Relaxed structures from a DFT study of these cases:
- MoO2Br2 adsorbed on bare Ru(0001)
- the reaction MoO2Br2 → MoO2Br* + Br* on bare Ru(0001)
- the reaction MoO2Br2 → MoOBr2* + O* on bare Ru(0001)

They can include metastable forms and reference structures, such as a clean host or a free molecule. Learned potentials proposed many of the starting structures, and made any amorphous part.

A slab (Br2MoO2Ru64), relaxed in r2SCAN+rVV10 with the first 32 atoms held:
69
Lattice="10.788 0 0 -5.394 9.3427 0 0 0 25" pbc="T T F"
Ru 0 1.557 6
Ru 2.697 1.557 6
Ru 5.394 1.557 6
Ru 8.091 1.557 6
Ru -1.348 3.893 6
Ru 1.348 3.893 6
Ru 4.045 3.893 6
Ru 6.743 3.893 6
Ru -2.697 6.228 6
Ru 0 6.228 6
Ru 2.697 6.228 6
Ru 5.394 6.228 6
Ru -4.045 8.564 6
Ru -1.348 8.564 6
Ru 1.348 8.564 6
Ru 4.045 8.564 6
Ru 1.348 0.779 8.126
Ru 4.045 0.779 8.126
Ru 6.743 0.779 8.126
Ru 9.44 0.779 8.126
Ru 0 3.114 8.126
Ru 2.697 3.114 8.126
Ru 5.394 3.114 8.126
Ru 8.091 3.114 8.126
Ru -1.348 5.45 8.126
Ru 1.348 5.45 8.126
Ru 4.045 5.45 8.126
Ru 6.743 5.45 8.126
Ru -2.697 7.786 8.126
Ru 0 7.786 8.126
Ru 2.697 7.786 8.126
Ru 5.394 7.786 8.126
Ru 2.693 1.548 10.24
Ru -1.364 3.893 10.247
Ru 1.328 3.907 10.21
Ru 4.062 3.907 10.211
Ru 6.754 3.894 10.248
Ru -0.003 1.551 10.275
Ru 5.392 1.551 10.275
Ru 8.089 1.556 10.26
Ru -2.699 6.234 10.273
Ru 0.004 6.235 10.264
Ru 2.694 6.235 10.269
Ru 5.384 6.233 10.264
Ru -4.044 8.579 10.267
Ru -1.354 8.579 10.266
Ru 1.346 8.565 10.253
Ru 4.043 8.564 10.253
Ru 2.694 3.155 12.227
Ru 6.771 0.767 12.302
Ru 9.405 0.767 12.302
Ru -0.032 3.137 12.314
Ru 5.421 3.137 12.315
Ru 8.088 3.108 12.291
Ru 1.35 5.426 12.325
Ru 4.039 5.426 12.325
Ru -1.382 5.471 12.289
Ru 6.77 5.472 12.29
Ru -2.7 7.742 12.305
Ru -0.001 7.771 12.299
Ru 2.695 7.809 12.306
Ru 5.387 7.771 12.298
Ru 1.255 0.735 12.395
Ru 4.134 0.736 12.396
Mo 2.703 1.852 14.321
O 1.261 0.798 14.455
O 4.135 0.785 14.453
Br 0.863 4.062 14.598
Br 4.532 4.056 14.605

A slab (Br2MoO2Ru64), relaxed in r2SCAN+rVV10 with the first 32 atoms held:
69
Lattice="10.788 0 0 -5.394 9.3427 0 0 0 25" pbc="T T F"
Ru 0 1.557 6
Ru 2.697 1.557 6
Ru 5.394 1.557 6
Ru 8.091 1.557 6
Ru -1.348 3.893 6
Ru 1.348 3.893 6
Ru 4.045 3.893 6
Ru 6.743 3.893 6
Ru -2.697 6.228 6
Ru 0 6.228 6
Ru 2.697 6.228 6
Ru 5.394 6.228 6
Ru -4.045 8.564 6
Ru -1.348 8.564 6
Ru 1.348 8.564 6
Ru 4.045 8.564 6
Ru 1.348 0.779 8.126
Ru 4.045 0.779 8.126
Ru 6.743 0.779 8.126
Ru 9.44 0.779 8.126
Ru 0 3.114 8.126
Ru 2.697 3.114 8.126
Ru 5.394 3.114 8.126
Ru 8.091 3.114 8.126
Ru -1.348 5.45 8.126
Ru 1.348 5.45 8.126
Ru 4.045 5.45 8.126
Ru 6.743 5.45 8.126
Ru -2.697 7.786 8.126
Ru 0 7.786 8.126
Ru 2.697 7.786 8.126
Ru 5.394 7.786 8.126
Ru 2.694 1.561 10.235
Ru 8.073 1.565 10.209
Ru -1.349 8.561 10.246
Ru 0.004 1.561 10.257
Ru 5.385 1.557 10.255
Ru -1.338 3.89 10.269
Ru 1.331 3.884 10.279
Ru 4.042 3.901 10.27
Ru 6.737 3.898 10.259
Ru -2.695 6.225 10.258
Ru 0.005 6.224 10.25
Ru 2.694 6.229 10.272
Ru 5.395 6.226 10.251
Ru -4.053 8.563 10.267
Ru 1.347 8.567 10.252
Ru 4.047 8.552 10.252
Ru 1.479 0.739 12.346
Ru 4.066 0.791 12.28
Ru 6.748 0.8 12.299
Ru 9.39 0.755 12.292
Ru 2.739 3.14 12.299
Ru 5.38 3.124 12.291
Ru 8.062 3.153 12.288
Ru 4.046 5.428 12.301
Ru 6.751 5.427 12.295
Ru -1.351 5.465 12.3
Ru 1.346 5.453 12.305
Ru -2.66 7.762 12.291
Ru -0.016 7.76 12.294
Ru 2.659 7.772 12.316
Ru -0.032 3.162 12.413
Ru 5.408 7.757 12.365
O 1.792 0.944 14.328
Mo -0.01 1.099 14.346
Br 7.985 0.246 14.501
O -0.309 2.85 14.499
Br 5.457 7.763 14.927

A slab (Br2MoO2Ru64), relaxed in r2SCAN+rVV10 with the first 32 atoms held:
69
Lattice="10.788 0 0 -5.394 9.3427 0 0 0 25" pbc="T T F"
Ru 0 1.557 6
Ru 2.697 1.557 6
Ru 5.394 1.557 6
Ru 8.091 1.557 6
Ru -1.348 3.893 6
Ru 1.348 3.893 6
Ru 4.045 3.893 6
Ru 6.743 3.893 6
Ru -2.697 6.228 6
Ru 0 6.228 6
Ru 2.697 6.228 6
Ru 5.394 6.228 6
Ru -4.045 8.564 6
Ru -1.348 8.564 6
Ru 1.348 8.564 6
Ru 4.045 8.564 6
Ru 1.348 0.779 8.126
Ru 4.045 0.779 8.126
Ru 6.743 0.779 8.126
Ru 9.44 0.779 8.126
Ru 0 3.114 8.126
Ru 2.697 3.114 8.126
Ru 5.394 3.114 8.126
Ru 8.091 3.114 8.126
Ru -1.348 5.45 8.126
Ru 1.348 5.45 8.126
Ru 4.045 5.45 8.126
Ru 6.743 5.45 8.126
Ru -2.697 7.786 8.126
Ru 0 7.786 8.126
Ru 2.697 7.786 8.126
Ru 5.394 7.786 8.126
Ru -0.007 1.556 10.238
Ru 5.389 1.564 10.247
Ru -1.36 3.897 10.25
Ru -4.045 8.561 10.229
Ru 1.349 8.562 10.246
Ru 2.687 1.558 10.272
Ru 8.088 1.556 10.263
Ru 1.356 3.89 10.265
Ru 4.042 3.896 10.25
Ru 6.74 3.894 10.261
Ru -2.708 6.229 10.251
Ru 0.001 6.237 10.263
Ru 2.703 6.234 10.253
Ru 5.387 6.228 10.264
Ru -1.352 8.563 10.251
Ru 4.046 8.57 10.257
Ru 1.31 0.742 12.335
Ru 4.099 0.738 12.338
Ru 6.771 0.793 12.288
Ru 9.435 0.764 12.305
Ru -0.036 3.121 12.308
Ru 5.426 3.14 12.294
Ru 8.054 3.092 12.299
Ru 6.718 5.449 12.297
Ru -1.36 5.459 12.302
Ru 1.34 5.467 12.31
Ru 4.067 5.472 12.3
Ru -2.729 7.769 12.293
Ru 0.012 7.794 12.292
Ru 2.706 7.804 12.3
Ru 5.395 7.791 12.306
Ru 2.727 3.157 12.354
O 2.684 3.098 14.402
Br -0.063 4.729 14.371
Mo 2.195 1.378 14.543
Br 4.35 0.121 14.872
O 0.993 1.066 15.691

A slab (Br2MoO2Ru64), relaxed in r2SCAN+rVV10 with the first 32 atoms held:
69
Lattice="10.788 0 0 -5.394 9.3427 0 0 0 25" pbc="T T F"
Ru 0 1.557 6
Ru 2.697 1.557 6
Ru 5.394 1.557 6
Ru 8.091 1.557 6
Ru -1.348 3.893 6
Ru 1.348 3.893 6
Ru 4.045 3.893 6
Ru 6.743 3.893 6
Ru -2.697 6.228 6
Ru 0 6.228 6
Ru 2.697 6.228 6
Ru 5.394 6.228 6
Ru -4.045 8.564 6
Ru -1.348 8.564 6
Ru 1.348 8.564 6
Ru 4.045 8.564 6
Ru 1.348 0.779 8.126
Ru 4.045 0.779 8.126
Ru 6.743 0.779 8.126
Ru 9.44 0.779 8.126
Ru 0 3.114 8.126
Ru 2.697 3.114 8.126
Ru 5.394 3.114 8.126
Ru 8.091 3.114 8.126
Ru -1.348 5.45 8.126
Ru 1.348 5.45 8.126
Ru 4.045 5.45 8.126
Ru 6.743 5.45 8.126
Ru -2.697 7.786 8.126
Ru 0 7.786 8.126
Ru 2.697 7.786 8.126
Ru 5.394 7.786 8.126
Ru 0.007 1.568 10.209
Ru 2.708 1.556 10.247
Ru -1.354 3.896 10.249
Ru -2.704 6.231 10.249
Ru -0.003 6.229 10.238
Ru 2.693 6.232 10.236
Ru 8.099 1.545 10.261
Ru 5.389 1.556 10.258
Ru 1.338 3.905 10.259
Ru 4.045 3.896 10.263
Ru 6.741 3.893 10.262
Ru 5.386 6.236 10.261
Ru -4.051 8.567 10.269
Ru -1.357 8.561 10.262
Ru 1.342 8.574 10.26
Ru 4.038 8.575 10.279
Ru 1.371 0.793 12.303
Ru 4.051 0.77 12.296
Ru 6.715 0.799 12.318
Ru -0.021 3.127 12.303
Ru 2.724 3.132 12.284
Ru 5.39 3.117 12.3
Ru 8.062 3.125 12.295
Ru 1.345 5.427 12.286
Ru 4.035 5.403 12.293
Ru 6.751 5.419 12.295
Ru -1.367 5.46 12.294
Ru 2.586 7.734 12.35
Ru -2.68 7.784 12.295
Ru -0.047 7.789 12.295
Ru 9.428 0.802 12.402
Ru 5.436 7.746 12.363
O 2.453 7.353 14.339
Br 0.198 1.728 14.43
Mo 3.496 8.814 14.544
Br 5.668 7.542 14.94
O 8.096 0.581 15.542

A slab (Br2MoO2Ru64), relaxed in r2SCAN+rVV10 with the first 32 atoms held:
69
Lattice="10.788 0 0 -5.394 9.3427 0 0 0 25" pbc="T T F"
Ru 0 1.557 6
Ru 2.697 1.557 6
Ru 5.394 1.557 6
Ru 8.091 1.557 6
Ru -1.348 3.893 6
Ru 1.348 3.893 6
Ru 4.045 3.893 6
Ru 6.743 3.893 6
Ru -2.697 6.228 6
Ru 0 6.228 6
Ru 2.697 6.228 6
Ru 5.394 6.228 6
Ru -4.045 8.564 6
Ru -1.348 8.564 6
Ru 1.348 8.564 6
Ru 4.045 8.564 6
Ru 1.348 0.779 8.126
Ru 4.045 0.779 8.126
Ru 6.743 0.779 8.126
Ru 9.44 0.779 8.126
Ru 0 3.114 8.126
Ru 2.697 3.114 8.126
Ru 5.394 3.114 8.126
Ru 8.091 3.114 8.126
Ru -1.348 5.45 8.126
Ru 1.348 5.45 8.126
Ru 4.045 5.45 8.126
Ru 6.743 5.45 8.126
Ru -2.697 7.786 8.126
Ru 0 7.786 8.126
Ru 2.697 7.786 8.126
Ru 5.394 7.786 8.126
Ru 2.693 1.557 10.239
Ru 8.087 1.555 10.24
Ru -1.342 3.907 10.24
Ru -4.055 8.563 10.25
Ru 1.349 8.551 10.213
Ru -0.008 1.555 10.254
Ru 5.388 1.558 10.261
Ru 1.347 3.899 10.269
Ru 4.04 3.902 10.261
Ru 6.736 3.897 10.267
Ru -2.703 6.23 10.257
Ru -0.004 6.231 10.257
Ru 2.7 6.231 10.261
Ru 5.392 6.229 10.259
Ru -1.342 8.569 10.252
Ru 4.038 8.571 10.264
Ru 6.736 0.73 12.334
Ru 1.334 0.772 12.308
Ru 4.016 0.766 12.329
Ru 9.423 0.751 12.311
Ru 2.69 3.127 12.316
Ru -0.002 3.156 12.285
Ru 8.128 3.15 12.304
Ru -1.342 5.481 12.29
Ru 1.338 5.476 12.298
Ru 4.034 5.484 12.299
Ru 6.744 5.492 12.296
Ru -2.7 7.754 12.289
Ru 0.007 7.778 12.292
Ru 2.695 7.786 12.307
Ru 5.388 7.774 12.301
Ru 5.387 3.153 12.353
Br 2.603 1.555 14.383
O 5.526 3.058 14.415
Mo 6.665 1.677 14.549
Br 9.014 2.618 14.748
O 6.259 0.493 15.688

A slab (Br2MoO2Ru64), relaxed in r2SCAN+rVV10 with the first 32 atoms held:
69
Lattice="10.788 0 0 -5.394 9.3427 0 0 0 25" pbc="T T F"
Ru 0 1.557 6
Ru 2.697 1.557 6
Ru 5.394 1.557 6
Ru 8.091 1.557 6
Ru -1.348 3.893 6
Ru 1.348 3.893 6
Ru 4.045 3.893 6
Ru 6.743 3.893 6
Ru -2.697 6.228 6
Ru 0 6.228 6
Ru 2.697 6.228 6
Ru 5.394 6.228 6
Ru -4.045 8.564 6
Ru -1.348 8.564 6
Ru 1.348 8.564 6
Ru 4.045 8.564 6
Ru 1.348 0.779 8.126
Ru 4.045 0.779 8.126
Ru 6.743 0.779 8.126
Ru 9.44 0.779 8.126
Ru 0 3.114 8.126
Ru 2.697 3.114 8.126
Ru 5.394 3.114 8.126
Ru 8.091 3.114 8.126
Ru -1.348 5.45 8.126
Ru 1.348 5.45 8.126
Ru 4.045 5.45 8.126
Ru 6.743 5.45 8.126
Ru -2.697 7.786 8.126
Ru 0 7.786 8.126
Ru 2.697 7.786 8.126
Ru 5.394 7.786 8.126
Ru 0.017 1.575 10.241
Ru 8.069 1.574 10.242
Ru 1.347 3.903 10.25
Ru 6.74 3.902 10.249
Ru 4.043 8.527 10.192
Ru 2.696 1.562 10.259
Ru 5.39 1.562 10.26
Ru -1.351 3.896 10.272
Ru 4.044 3.895 10.274
Ru -2.7 6.226 10.254
Ru -0.001 6.226 10.255
Ru 2.693 6.232 10.268
Ru 5.395 6.23 10.267
Ru -4.051 8.568 10.253
Ru -1.351 8.572 10.25
Ru 1.349 8.568 10.253
Ru 9.436 0.792 12.203
Ru 1.383 0.743 12.328
Ru 6.699 0.742 12.33
Ru 4.043 0.792 12.291
Ru 2.718 3.137 12.297
Ru 5.367 3.139 12.299
Ru 4.042 5.432 12.302
Ru -1.353 5.493 12.298
Ru 1.353 5.465 12.299
Ru 6.732 5.466 12.299
Ru -2.673 7.768 12.292
Ru -0.032 7.766 12.292
Ru 2.677 7.809 12.326
Ru 5.407 7.809 12.325
Ru 0.053 3.153 12.394
Ru 8.03 3.153 12.395
Mo 9.427 1.947 14.362
O 0.059 3.022 14.471
O 8.011 3.031 14.467
Br -4.922 9.13 14.603
Br 2.209 9.132 14.612

A slab (Br2MoO2Ru64), relaxed in r2SCAN+rVV10 with the first 32 atoms held:
69
Lattice="10.788 0 0 -5.394 9.3427 0 0 0 25" pbc="T T F"
Ru 0 1.557 6
Ru 2.697 1.557 6
Ru 5.394 1.557 6
Ru 8.091 1.557 6
Ru -1.348 3.893 6
Ru 1.348 3.893 6
Ru 4.045 3.893 6
Ru 6.743 3.893 6
Ru -2.697 6.228 6
Ru 0 6.228 6
Ru 2.697 6.228 6
Ru 5.394 6.228 6
Ru -4.045 8.564 6
Ru -1.348 8.564 6
Ru 1.348 8.564 6
Ru 4.045 8.564 6
Ru 1.348 0.779 8.126
Ru 4.045 0.779 8.126
Ru 6.743 0.779 8.126
Ru 9.44 0.779 8.126
Ru 0 3.114 8.126
Ru 2.697 3.114 8.126
Ru 5.394 3.114 8.126
Ru 8.091 3.114 8.126
Ru -1.348 5.45 8.126
Ru 1.348 5.45 8.126
Ru 4.045 5.45 8.126
Ru 6.743 5.45 8.126
Ru -2.697 7.786 8.126
Ru 0 7.786 8.126
Ru 2.697 7.786 8.126
Ru 5.394 7.786 8.126
Ru 8.089 1.566 10.248
Ru 1.326 3.911 10.209
Ru 4.057 3.9 10.249
Ru 6.753 3.904 10.247
Ru -1.343 8.565 10.238
Ru 4.053 8.565 10.249
Ru 0.005 1.562 10.257
Ru 2.695 1.552 10.259
Ru 5.381 1.562 10.26
Ru -1.351 3.887 10.254
Ru -2.7 6.231 10.262
Ru -0.003 6.235 10.263
Ru 2.697 6.217 10.26
Ru 5.393 6.23 10.264
Ru -4.049 8.564 10.26
Ru 1.337 8.559 10.256
Ru 1.343 0.769 12.313
Ru 6.738 0.759 12.296
Ru 9.443 0.787 12.315
Ru -0.004 3.112 12.29
Ru 2.663 3.067 12.282
Ru 5.458 3.113 12.342
Ru 8.122 3.155 12.296
Ru -1.363 5.447 12.298
Ru 1.335 5.446 12.316
Ru 4.045 5.468 12.323
Ru 6.771 5.477 12.3
Ru -2.696 7.794 12.304
Ru -0.04 7.785 12.298
Ru 2.7 7.799 12.301
Ru 5.425 7.774 12.3
Ru 4.02 0.795 12.35
O 5.487 2.858 14.412
Br 2.69 9.328 14.38
Mo 3.757 2.385 14.519
Br 2.747 4.838 14.577
O 3.14 1.326 15.69

A slab (Br2MoO2Ru64), relaxed in r2SCAN+rVV10 with the first 32 atoms held:
69
Lattice="10.788 0 0 -5.394 9.3427 0 0 0 25" pbc="T T F"
Ru 0 1.557 6
Ru 2.697 1.557 6
Ru 5.394 1.557 6
Ru 8.091 1.557 6
Ru -1.348 3.893 6
Ru 1.348 3.893 6
Ru 4.045 3.893 6
Ru 6.743 3.893 6
Ru -2.697 6.228 6
Ru 0 6.228 6
Ru 2.697 6.228 6
Ru 5.394 6.228 6
Ru -4.045 8.564 6
Ru -1.348 8.564 6
Ru 1.348 8.564 6
Ru 4.045 8.564 6
Ru 1.348 0.779 8.126
Ru 4.045 0.779 8.126
Ru 6.743 0.779 8.126
Ru 9.44 0.779 8.126
Ru 0 3.114 8.126
Ru 2.697 3.114 8.126
Ru 5.394 3.114 8.126
Ru 8.091 3.114 8.126
Ru -1.348 5.45 8.126
Ru 1.348 5.45 8.126
Ru 4.045 5.45 8.126
Ru 6.743 5.45 8.126
Ru -2.697 7.786 8.126
Ru 0 7.786 8.126
Ru 2.697 7.786 8.126
Ru 5.394 7.786 8.126
Ru -1.369 3.902 10.193
Ru 1.356 3.882 10.243
Ru 5.383 6.235 10.22
Ru -4.063 8.545 10.227
Ru -1.338 8.57 10.239
Ru 1.341 8.571 10.246
Ru 0.009 1.559 10.279
Ru 2.692 1.566 10.279
Ru 5.399 1.554 10.258
Ru 8.102 1.552 10.27
Ru 4.05 3.906 10.272
Ru 6.734 3.9 10.273
Ru -2.699 6.213 10.259
Ru -0.002 6.22 10.251
Ru 2.707 6.226 10.269
Ru 4.061 8.57 10.277
Ru 4.088 0.755 12.319
Ru 6.747 0.781 12.292
Ru 5.402 3.067 12.29
Ru 8.051 3.148 12.297
Ru -0.066 3.251 12.343
Ru -1.383 5.437 12.306
Ru 1.373 5.48 12.303
Ru -2.655 7.791 12.277
Ru 0.031 7.763 12.286
Ru 2.646 7.814 12.287
Ru 1.4 0.676 12.391
Ru 9.413 0.745 12.394
Ru 2.72 3.172 12.415
Ru 3.962 5.414 12.366
Ru 6.822 5.399 12.358
Ru 5.384 7.826 12.351
O 5.389 6.207 13.483
Mo 0.706 2.207 14.182
Br -2.484 9.17 14.439
O 2.278 3.028 14.46
Br 9.473 0.934 15.059
